Relaxed structures from a DFT study of atomic Cl adsorbed on diamond(100)-(2×1), with one H on each dimer atom

They can include metastable forms and reference structures, such as a clean host or a free molecule. Learned potentials proposed many of the starting structures, and made any amorphous part.

A slab (C128ClH32, net moment 1 μB), relaxed in r2SCAN+rVV10 with the first 64 atoms held:
161
Lattice="10.0616 0 0 0 10.0616 0 0 0 25" pbc="T T F"
H 0 0.053 5.001
H 2.515 0.054 5
H 5.031 0.055 5
H 7.546 0.054 5
H 0 2.539 5.028
H 2.516 2.54 5.028
H 5.031 2.541 5.029
H 7.546 2.54 5.028
H 0 5.085 5
H 2.516 5.085 5
H 5.031 5.085 5.001
H 7.546 5.085 5
H 0 7.57 5.028
H 2.517 7.57 5.029
H 5.031 7.57 5.028
H 7.545 7.57 5.029
C 0 0.473 6.012
C 2.515 0.473 6.011
C 5.031 0.474 6.012
C 7.546 0.473 6.011
C 0 2.096 6.029
C 2.515 2.097 6.029
C 5.031 2.097 6.03
C 7.546 2.097 6.029
C 0 5.504 6.012
C 2.515 5.504 6.012
C 5.031 5.504 6.012
C 7.546 5.504 6.012
C 0 7.127 6.03
C 2.516 7.127 6.03
C 5.031 7.127 6.029
C 7.546 7.127 6.03
C 1.258 0.11 6.818
C 3.773 0.11 6.818
C 6.288 0.11 6.818
C 8.804 0.11 6.818
C 1.258 2.446 6.843
C 3.773 2.446 6.844
C 6.289 2.446 6.844
C 8.804 2.446 6.843
C 1.258 5.141 6.818
C 3.773 5.141 6.819
C 6.288 5.141 6.819
C 8.804 5.141 6.818
C 1.258 7.477 6.843
C 3.774 7.477 6.843
C 6.288 7.477 6.843
C 8.804 7.477 6.843
C 1.258 3.808 7.638
C 3.773 3.808 7.638
C 6.289 3.808 7.638
C 8.804 3.808 7.638
C 1.258 8.839 7.638
C 3.773 8.839 7.638
C 6.288 8.839 7.638
C 8.804 8.839 7.638
C 1.258 1.258 7.823
C 3.773 1.258 7.823
C 6.288 1.258 7.823
C 8.804 1.258 7.823
C 1.258 6.289 7.823
C 3.773 6.289 7.824
C 6.288 6.289 7.824
C 8.804 6.289 7.823
C 0 3.809 8.563
C 2.515 3.809 8.564
C 5.031 3.809 8.563
C 7.546 3.809 8.562
C 0.001 8.838 8.563
C 2.515 8.839 8.563
C 5.03 8.838 8.563
C 7.546 8.838 8.562
C -0.001 1.257 8.674
C 2.515 1.259 8.675
C 5.032 1.257 8.674
C 7.546 1.254 8.673
C 0 6.292 8.674
C 2.515 6.291 8.675
C 5.031 6.292 8.675
C 7.546 6.292 8.674
C 0.002 2.558 9.455
C 2.515 2.555 9.455
C 5.029 2.558 9.455
C 7.546 2.558 9.454
C 0 7.586 9.456
C 2.515 7.586 9.457
C 5.03 7.586 9.456
C 7.546 7.586 9.456
C 0 0.006 9.568
C 2.515 0.007 9.569
C 5.031 0.006 9.568
C 7.546 0.005 9.568
C 0.002 5.04 9.568
C 2.515 5.039 9.569
C 5.029 5.04 9.568
C 7.546 5.041 9.568
C 6.29 2.548 10.3
C 8.803 2.548 10.3
C 1.259 2.556 10.306
C 3.772 2.556 10.306
C 1.258 7.588 10.308
C 3.773 7.588 10.308
C 6.288 7.588 10.307
C 8.804 7.588 10.307
C 1.258 0.007 10.494
C 3.773 0.007 10.495
C 6.288 0.005 10.494
C 8.805 0.005 10.494
C 1.258 5.04 10.494
C 3.773 5.04 10.495
C 6.289 5.04 10.492
C 8.804 5.04 10.492
C 1.257 1.37 11.288
C 3.774 1.37 11.288
C 6.288 1.367 11.286
C 8.804 1.367 11.286
C 1.257 3.706 11.312
C 3.774 3.706 11.312
C 6.289 3.714 11.309
C 8.804 3.714 11.309
C 1.257 6.402 11.289
C 3.774 6.402 11.29
C 6.289 6.404 11.288
C 8.804 6.404 11.287
C 1.257 8.736 11.313
C 3.773 8.736 11.313
C 6.289 8.735 11.312
C 8.804 8.735 11.312
C 2.515 1.721 12.102
C 5.032 1.722 12.101
C 7.546 1.723 12.097
C 10.06 1.722 12.101
C 2.515 3.343 12.119
C 5.032 3.343 12.116
C 7.546 3.338 12.083
C 10.06 3.343 12.116
C -0.001 6.75 12.104
C 5.032 6.75 12.104
C 7.546 6.749 12.104
C 2.515 6.751 12.103
C 0 8.372 12.12
C 2.515 8.373 12.12
C 5.031 8.372 12.12
C 7.546 8.371 12.119
H 2.515 1.282 13.104
H 5.036 1.288 13.104
H 7.546 1.309 13.109
H 10.056 1.288 13.104
H 2.516 3.762 13.129
H 5.051 3.764 13.125
H 7.545 3.775 13.128
H 10.042 3.764 13.125
H 2.515 6.312 13.105
H 5.04 6.308 13.104
H 7.546 6.301 13.101
H 10.053 6.308 13.104
H 2.515 8.791 13.13
H 5.033 8.79 13.131
H 7.546 8.788 13.13
H 10.06 8.79 13.13
Cl 7.541 4.31 14.992

A slab (C128ClH32, net moment 1 μB), relaxed in r2SCAN+rVV10 with the first 64 atoms held:
161
Lattice="10.0616 0 0 0 10.0616 0 0 0 25" pbc="T T F"
H 0 0.053 5.001
H 2.515 0.054 5
H 5.031 0.055 5
H 7.546 0.054 5
H 0 2.539 5.028
H 2.516 2.54 5.028
H 5.031 2.541 5.029
H 7.546 2.54 5.028
H 0 5.085 5
H 2.516 5.085 5
H 5.031 5.085 5.001
H 7.546 5.085 5
H 0 7.57 5.028
H 2.517 7.57 5.029
H 5.031 7.57 5.028
H 7.545 7.57 5.029
C 0 0.473 6.012
C 2.515 0.473 6.011
C 5.031 0.474 6.012
C 7.546 0.473 6.011
C 0 2.096 6.029
C 2.515 2.097 6.029
C 5.031 2.097 6.03
C 7.546 2.097 6.029
C 0 5.504 6.012
C 2.515 5.504 6.012
C 5.031 5.504 6.012
C 7.546 5.504 6.012
C 0 7.127 6.03
C 2.516 7.127 6.03
C 5.031 7.127 6.029
C 7.546 7.127 6.03
C 1.258 0.11 6.818
C 3.773 0.11 6.818
C 6.288 0.11 6.818
C 8.804 0.11 6.818
C 1.258 2.446 6.843
C 3.773 2.446 6.844
C 6.289 2.446 6.844
C 8.804 2.446 6.843
C 1.258 5.141 6.818
C 3.773 5.141 6.819
C 6.288 5.141 6.819
C 8.804 5.141 6.818
C 1.258 7.477 6.843
C 3.774 7.477 6.843
C 6.288 7.477 6.843
C 8.804 7.477 6.843
C 1.258 3.808 7.638
C 3.773 3.808 7.638
C 6.289 3.808 7.638
C 8.804 3.808 7.638
C 1.258 8.839 7.638
C 3.773 8.839 7.638
C 6.288 8.839 7.638
C 8.804 8.839 7.638
C 1.258 1.258 7.823
C 3.773 1.258 7.823
C 6.288 1.258 7.823
C 8.804 1.258 7.823
C 1.258 6.289 7.823
C 3.773 6.289 7.824
C 6.288 6.289 7.824
C 8.804 6.289 7.823
C 0 3.809 8.563
C 2.516 3.811 8.563
C 5.031 3.813 8.562
C 7.546 3.812 8.563
C 0 8.839 8.563
C 2.515 8.839 8.563
C 5.031 8.839 8.563
C 7.546 8.839 8.563
C 0 1.26 8.675
C 2.516 1.26 8.675
C 5.031 1.261 8.674
C 7.546 1.26 8.675
C 0 6.292 8.675
C 2.515 6.292 8.675
C 5.031 6.293 8.675
C 7.547 6.292 8.674
C 0 2.556 9.455
C 2.513 2.553 9.456
C 5.031 2.553 9.456
C 7.549 2.553 9.456
C 0 7.587 9.456
C 2.515 7.587 9.456
C 5.031 7.587 9.456
C 7.546 7.587 9.456
C 0 0.008 9.568
C 2.514 0.008 9.568
C 5.031 0.007 9.567
C 7.548 0.007 9.567
C 0 5.04 9.569
C 2.515 5.041 9.569
C 5.031 5.041 9.568
C 7.546 5.041 9.568
C 1.257 2.558 10.307
C 3.774 2.566 10.302
C 6.288 2.567 10.302
C 8.805 2.559 10.306
C 1.258 7.589 10.308
C 3.773 7.589 10.307
C 6.289 7.589 10.307
C 8.804 7.589 10.307
C 1.258 0.009 10.494
C 3.773 0.008 10.492
C 6.288 0.009 10.492
C 8.804 0.009 10.494
C 1.258 5.041 10.495
C 3.773 5.043 10.494
C 6.289 5.043 10.494
C 8.804 5.041 10.495
C 1.258 1.371 11.288
C 3.772 1.363 11.286
C 6.289 1.364 11.285
C 8.803 1.371 11.288
C 1.258 3.707 11.312
C 3.773 3.71 11.31
C 6.289 3.71 11.31
C 8.803 3.707 11.312
C 1.258 6.403 11.289
C 3.773 6.404 11.289
C 6.288 6.404 11.288
C 8.803 6.404 11.289
C 1.258 8.737 11.312
C 3.773 8.736 11.311
C 6.288 8.736 11.311
C 8.803 8.737 11.312
C 0 1.721 12.102
C 2.516 1.722 12.1
C 5.032 1.727 12.068
C 7.545 1.721 12.099
C 0 3.344 12.119
C 2.517 3.343 12.118
C 5.031 3.343 12.115
C 7.545 3.343 12.118
C 0 6.754 12.103
C 2.516 6.755 12.103
C 5.031 6.756 12.102
C 7.546 6.755 12.103
C 0 8.376 12.119
C 2.516 8.377 12.12
C 5.031 8.379 12.12
C 7.545 8.378 12.12
H -0.001 1.282 13.103
H 2.531 1.281 13.101
H 5.038 1.273 13.103
H 7.526 1.281 13.1
H 5.032 3.735 13.135
H 0 3.762 13.129
H 2.52 3.757 13.13
H 7.541 3.755 13.13
H 0 6.315 13.104
H 2.517 6.316 13.105
H 5.031 6.318 13.104
H 7.544 6.316 13.105
H 0 8.795 13.129
H 2.523 8.798 13.129
H 5.032 8.807 13.125
H 7.537 8.8 13.129
Cl 5.185 0.749 14.982
